Relaxed structures from a DFT study of the reaction N-H* + N-Hf(NH2)3* → (N)2Hf(NH2)2* + NH3 (condensation; following N-H* + HfCl4 → N-HfCl3* + HCl and then N-HfCl3* + NH3 → N-HfCl2(NH2)* + HCl and then N-HfCl2(NH2)* + NH3 → N-HfCl(NH2)2* + HCl and then N-HfCl(NH2)2* + NH3 → N-Hf(NH2)3* + HCl; the grafted Hf is bonded to one NH and one NH2 of the surface) on AlN(10-10), with one NH2 on each top Al and one H on each top N

They can include metastable forms and reference structures, such as a clean host or a free molecule. Learned potentials proposed many of the starting structures, and made any amorphous part.

A slab (Al48H38HfN62), relaxed in r2SCAN+rVV10 with the first 72 atoms held:
149
Lattice="10.556 0 0 -4.6852 8.7729 0 0 0 30" pbc="T T F"
H 1.182 0.505 6
H 3.92 1.971 6
H 6.657 3.428 6
H -1.161 4.895 6
H 1.577 6.352 6
H 4.315 7.818 6
H 2.739 0.37 6.476
H 5.476 1.83 6.475
H 8.215 3.294 6.476
H 0.396 4.754 6.476
H 3.135 6.218 6.476
H 5.872 7.679 6.476
N 1.778 0.233 6.77
N 4.515 1.695 6.77
N 7.253 3.156 6.77
N -0.566 4.62 6.77
N 2.173 6.081 6.771
N 4.91 7.544 6.77
H 8.093 1.277 7.665
H 0.274 2.738 7.665
H 3.012 4.201 7.665
H 5.75 5.662 7.665
H -2.068 7.125 7.665
H 0.67 8.586 7.665
Al 1.391 0.721 8.49
Al 4.128 2.183 8.49
Al 6.866 3.645 8.49
Al -0.952 5.107 8.49
Al 1.786 6.569 8.49
Al 4.524 8.031 8.49
N 8.298 0.921 8.608
N 0.48 2.384 8.607
N 3.218 3.846 8.607
N 5.956 5.308 8.607
N -1.863 6.77 8.607
N 0.875 8.232 8.607
N 3.023 0.95 9.423
N 5.761 2.412 9.423
N -2.057 3.875 9.423
N 0.681 5.337 9.423
N 3.418 6.799 9.423
N -4.4 8.261 9.423
Al 6.633 0.752 9.457
Al 9.371 2.214 9.457
Al 1.553 3.676 9.457
Al 4.29 5.138 9.457
Al 7.028 6.6 9.457
Al -0.79 8.062 9.457
Al 0.003 0.001 11.213
N 6.924 0.212 11.232
Al 2.741 1.463 11.213
N -0.894 1.674 11.232
Al 5.479 2.925 11.213
N 1.844 3.136 11.232
Al -2.339 4.387 11.213
N 4.581 4.598 11.232
Al 0.398 5.849 11.213
N -3.237 6.06 11.232
Al 3.136 7.311 11.213
N -0.499 7.522 11.232
Al 5.278 0.001 12.131
N 1.648 0.214 12.116
Al 8.016 1.463 12.131
N 4.386 1.676 12.116
Al 0.198 2.925 12.131
N 7.124 3.138 12.116
Al 2.936 4.387 12.131
N -0.694 4.6 12.116
Al 5.673 5.849 12.131
N 2.043 6.062 12.116
Al -2.145 7.311 12.131
N 4.781 7.524 12.116
Al 1.371 0.735 13.905
N 8.295 0.943 13.92
Al 4.11 2.191 13.91
N 0.474 2.408 13.92
Al 6.843 3.658 13.905
N 3.215 3.865 13.922
Al -0.972 5.117 13.908
N 5.95 5.332 13.92
Al 1.765 6.581 13.902
N -1.867 6.79 13.92
Al 4.505 8.042 13.908
N 0.87 8.255 13.918
Al 6.647 0.734 14.817
N 3.012 0.944 14.808
Al -1.171 2.196 14.822
N 5.757 2.41 14.808
Al 1.569 3.65 14.822
N 8.486 3.867 14.803
Al 4.309 5.113 14.822
N 0.681 5.328 14.802
Al -3.514 6.582 14.822
N 3.409 6.785 14.802
Al -0.777 8.044 14.817
N -4.402 8.259 14.803
Al -0.001 0.035 16.577
N 6.925 0.208 16.603
Al 2.756 1.487 16.597
N -0.887 1.686 16.613
Al 5.447 2.924 16.597
N 1.841 3.133 16.617
Al 8.188 4.408 16.577
N 4.588 4.6 16.617
Al 0.385 5.868 16.573
N 7.307 6.063 16.614
Al 3.125 7.331 16.573
N -0.494 7.52 16.603
N 1.667 0.19 17.442
N 7.131 3.108 17.442
N -0.7 4.591 17.394
N 2.061 6.027 17.447
N 4.79 7.523 17.394
Al 5.272 0.014 17.496
Al 8.037 1.424 17.543
N 4.378 1.689 17.471
Al 0.194 2.941 17.54
Al 2.964 4.336 17.529
Al 5.663 5.862 17.54
Al -2.123 7.273 17.543
H -0.898 4.999 18.323
H 4.561 7.915 18.322
H 1.528 0.465 18.42
H 6.979 3.376 18.42
H 1.89 6.347 18.404
N 8.361 0.818 19.233
N -1.801 6.667 19.233
N 0.402 2.75 19.337
N 3.249 3.801 19.314
N 5.701 5.582 19.336
N 0.611 8.741 19.316
Hf 4.345 1.749 19.652
H 7.585 0.53 19.813
H 9.109 1.209 19.787
H 0.933 2.034 19.818
H 2.326 3.746 19.753
H 3.81 4.537 19.751
H 6.003 4.743 19.817
H -2.543 6.262 19.787
H -1.129 7.15 19.814
H 0.983 8.044 19.947
H -0.299 3.128 19.96
H 5.774 6.374 19.961
N 2.698 1.062 20.69
N 5.831 2.736 20.691
H 2.516 0.073 20.812
H 6.753 2.336 20.816
H 2.216 1.566 21.425
H 5.678 3.418 21.424

A slab (Al48H38HfN62), relaxed in r2SCAN+rVV10 with the first 72 atoms held:
149
Lattice="10.556 0 0 -4.6852 8.7729 0 0 0 30" pbc="T T F"
H 1.182 0.505 6
H 3.92 1.971 6
H 6.657 3.428 6
H -1.161 4.895 6
H 1.577 6.352 6
H 4.315 7.818 6
H 2.739 0.37 6.476
H 5.476 1.83 6.475
H 8.215 3.294 6.476
H 0.396 4.754 6.476
H 3.135 6.218 6.476
H 5.872 7.679 6.476
N 1.778 0.233 6.77
N 4.515 1.695 6.77
N 7.253 3.156 6.77
N -0.566 4.62 6.77
N 2.173 6.081 6.771
N 4.91 7.544 6.77
H 8.093 1.277 7.665
H 0.274 2.738 7.665
H 3.012 4.201 7.665
H 5.75 5.662 7.665
H -2.068 7.125 7.665
H 0.67 8.586 7.665
Al 1.391 0.721 8.49
Al 4.128 2.183 8.49
Al 6.866 3.645 8.49
Al -0.952 5.107 8.49
Al 1.786 6.569 8.49
Al 4.524 8.031 8.49
N 8.298 0.921 8.608
N 0.48 2.384 8.607
N 3.218 3.846 8.607
N 5.956 5.308 8.607
N -1.863 6.77 8.607
N 0.875 8.232 8.607
N 3.023 0.95 9.423
N 5.761 2.412 9.423
N -2.057 3.875 9.423
N 0.681 5.337 9.423
N 3.418 6.799 9.423
N -4.4 8.261 9.423
Al 6.633 0.752 9.457
Al 9.371 2.214 9.457
Al 1.553 3.676 9.457
Al 4.29 5.138 9.457
Al 7.028 6.6 9.457
Al -0.79 8.062 9.457
Al 0.003 0.001 11.213
N 6.924 0.212 11.232
Al 2.741 1.463 11.213
N -0.894 1.674 11.232
Al 5.479 2.925 11.213
N 1.844 3.136 11.232
Al -2.339 4.387 11.213
N 4.581 4.598 11.232
Al 0.398 5.849 11.213
N -3.237 6.06 11.232
Al 3.136 7.311 11.213
N -0.499 7.522 11.232
Al 5.278 0.001 12.131
N 1.648 0.214 12.116
Al 8.016 1.463 12.131
N 4.386 1.676 12.116
Al 0.198 2.925 12.131
N 7.124 3.138 12.116
Al 2.936 4.387 12.131
N -0.694 4.6 12.116
Al 5.673 5.849 12.131
N 2.043 6.062 12.116
Al -2.145 7.311 12.131
N 4.781 7.524 12.116
Al 1.373 0.727 13.914
N 8.291 0.944 13.922
Al 4.107 2.197 13.906
N 0.477 2.405 13.924
Al 6.848 3.657 13.901
N 3.216 3.872 13.922
Al -0.971 5.115 13.906
N 5.951 5.328 13.918
Al 1.764 6.58 13.901
N -1.868 6.789 13.924
Al 4.503 8.045 13.907
N 0.871 8.254 13.921
Al 6.646 0.734 14.816
N 3.025 0.955 14.793
Al -1.163 2.181 14.83
N 5.76 2.412 14.805
Al 1.574 3.646 14.83
N 8.493 3.858 14.803
Al 4.305 5.122 14.817
N 0.679 5.325 14.798
Al 7.033 6.589 14.815
N 3.406 6.792 14.803
Al -0.782 8.054 14.817
N 6.136 8.253 14.799
Al 0.06 0.026 16.618
N 6.919 0.217 16.615
Al 2.687 1.436 16.608
N 9.664 1.665 16.627
Al 5.454 2.954 16.57
N 1.852 3.134 16.625
Al 8.199 4.403 16.564
N 4.586 4.612 16.616
Al 0.394 5.873 16.562
N 7.309 6.042 16.609
Al 3.124 7.34 16.57
N -0.488 7.519 16.611
N 1.671 0.186 17.424
N 4.391 1.668 17.398
N 7.129 3.112 17.444
N -0.679 4.567 17.364
N 2.059 6.045 17.426
N 4.782 7.516 17.416
Al 5.278 0.004 17.514
Al 8.04 1.426 17.537
Al 0.23 2.871 17.542
Al 2.948 4.356 17.545
Al 5.67 5.86 17.523
Al -2.18 7.362 17.452
H 4.228 1.985 18.358
H 6.986 3.399 18.411
H -0.76 4.749 18.36
H 1.873 6.338 18.388
H 4.573 7.868 18.357
N 8.316 0.902 19.278
N 3.143 3.976 19.316
N 5.945 5.654 19.348
N -1.96 6.804 19.319
N 0.689 8.418 19.328
N 0.37 2.717 19.371
H -1.442 5.932 19.411
H -2.94 6.522 19.563
H 9.252 0.957 19.662
H 1.649 8.334 19.659
H 3.024 3.069 19.75
H 1.007 3.393 19.787
H 3.832 4.488 19.847
H 6.029 4.753 19.803
H -0.48 2.714 19.92
H 5.343 6.212 19.943
H 7.665 1.131 20.017
H 1.815 1.363 20.09
Hf -0.908 8.232 20.515
N 2.553 1.049 20.737
H 2.441 1.579 21.594
N -0.34 7.476 22.302
H 0.509 6.951 22.468
H -0.844 7.547 23.176
